Relaxed surfaces of Pb3TiO6 (R3)

Miller indices refer to the conventional cell with roughly a = 5.4 Å, c = 24.0 Å. A slab's termination, or an adsorbate's site, needn't be the most stable one. Unless it was free, the lattice is the bulk crystal's, which may come from another functional.

A (0001) slab (12 O, 6 Pb and 2 Ti atoms), relaxed in r2SCAN with the first 8 atoms held:
20
Lattice="5.4398 0 0 -2.7199 4.711 0 0 0 25.7778" pbc="T T F"
O 3.464 0.115 10.698
O 1.088 1.654 10.698
O 3.608 2.942 10.698
Pb 0 0 11.815
Pb 0 3.141 13.963
O 1.624 0.066 15.067
O 4.571 1.374 15.067
O 1.965 3.272 15.067
Pb 0 0 7.343
O 1.945 0.128 8.464
O 4.356 1.62 8.464
O 1.859 2.962 8.464
Ti 2.72 1.57 9.594
Pb 0 3.141 9.553
Ti 0 0 16.205
Pb 2.72 1.57 16.17
O 3.798 0.061 17.301
O 0.873 1.391 17.301
O 3.488 3.259 17.301
Pb 0 3.141 18.416
